Relaxed structures: Pnma SnSe(100) on P-3m1 BaMg2Sb2(0001)

2 cells of SnSe(100) on 2 of BaMg2Sb2(0001), with [001] along [11-20]; the film is strained by +3.6% and +0.6% in the plane and −1.2% along its normal. The learned potential PET-MAD placed the film on the substrate, for up to three pairs of terminations. DFT then relaxed up to 6 Å on each side of the interface, with the rest of the substrate held and the rest of the film rigid, and the same atoms of each slab alone.

The interface (6 Ba, 12 Mg, 12 Sb, 16 Se and 16 Sn atoms), relaxed in r2SCAN+rVV10:
62
Lattice="4.7759 0 0 0 8.2721 0 0 0 60.48" pbc="T T F"
Mg 2.384 1.381 7.858
Mg 4.771 5.517 7.858
Sb 4.774 2.758 8.392
Sb 2.386 6.894 8.392
Ba 0.001 0.003 10.696
Ba 2.389 4.139 10.696
Sb 2.388 1.379 12.879
Sb 0 5.515 12.879
Mg 0 2.757 13.756
Mg 2.388 6.893 13.756
Mg 2.388 1.379 15.774
Mg 0 5.515 15.774
Sb 0 2.757 16.652
Sb 2.388 6.893 16.652
Ba 0 0 18.84
Ba 2.388 4.136 18.84
Sb 2.388 1.379 21.027
Sb 0 5.515 21.027
Mg 0 2.757 21.905
Mg 2.388 6.893 21.905
Mg 2.388 1.379 23.923
Mg 0 5.515 23.923
Sb 0 2.757 24.801
Sb 2.388 6.893 24.801
Ba 0.023 0.011 26.995
Ba 2.384 4.113 26.977
Sb 4.724 5.511 29.123
Sb 2.493 1.378 29.29
Mg 2.292 6.848 29.889
Mg 0.142 2.823 30.045
Sn 3.215 5.356 32.457
Sn 2.94 1.152 32.574
Se 0.121 3.217 32.727
Se 0.209 7.456 32.792
Se 2.569 5.339 35.168
Se 2.549 1.195 35.403
Sn 0.71 7.4 35.532
Sn 0.805 3.266 35.65
Sn 4.18 1.212 38.204
Sn 4.18 5.348 38.204
Se 2.37 3.271 38.555
Se 2.37 7.407 38.555
Se 4.764 1.203 40.911
Se 4.764 5.339 40.911
Sn 1.797 3.279 41.266
Sn 1.797 7.415 41.266
Sn 3.05 1.207 43.878
Sn 3.05 5.343 43.878
Se 0.085 3.287 44.23
Se 0.085 7.423 44.23
Se 2.469 1.219 46.584
Se 2.469 5.355 46.584
Sn 0.658 3.275 46.937
Sn 0.658 7.411 46.937
Sn 4.214 1.211 49.642
Sn 4.214 5.347 49.642
Se 2.392 3.281 49.949
Se 2.392 7.417 49.949
Se 0.011 1.214 52.323
Se 0.011 5.349 52.323
Sn 1.846 3.282 52.624
Sn 1.846 7.418 52.624

The strained slab of Pnma SnSe(100) alone (16 Se and 16 Sn atoms), relaxed in r2SCAN+rVV10:
32
Lattice="4.7759 0 0 0 8.2721 0 0 0 33.6" pbc="T T F"
Sn 3.006 1.192 6.783
Sn 3.006 5.328 6.782
Se 0.064 3.26 7.07
Se 0.064 7.395 7.071
Se 2.457 1.192 9.442
Se 2.457 5.328 9.441
Sn 0.619 3.26 9.754
Sn 0.619 7.396 9.754
Sn 4.188 1.199 12.432
Sn 4.188 5.335 12.432
Se 2.378 3.257 12.783
Se 2.378 7.393 12.783
Se 4.773 1.189 15.139
Se 4.773 5.325 15.139
Sn 1.806 3.265 15.493
Sn 1.806 7.401 15.493
Sn 3.059 1.193 18.105
Sn 3.059 5.329 18.105
Se 0.094 3.273 18.457
Se 0.094 7.409 18.457
Se 2.478 1.206 20.811
Se 2.478 5.342 20.811
Sn 0.667 3.261 21.165
Sn 0.667 7.397 21.165
Sn 4.223 1.197 23.869
Sn 4.223 5.333 23.869
Se 2.401 3.268 24.176
Se 2.401 7.404 24.176
Se 0.02 1.2 26.55
Se 0.02 5.336 26.55
Sn 1.855 3.269 26.851
Sn 1.855 7.405 26.851
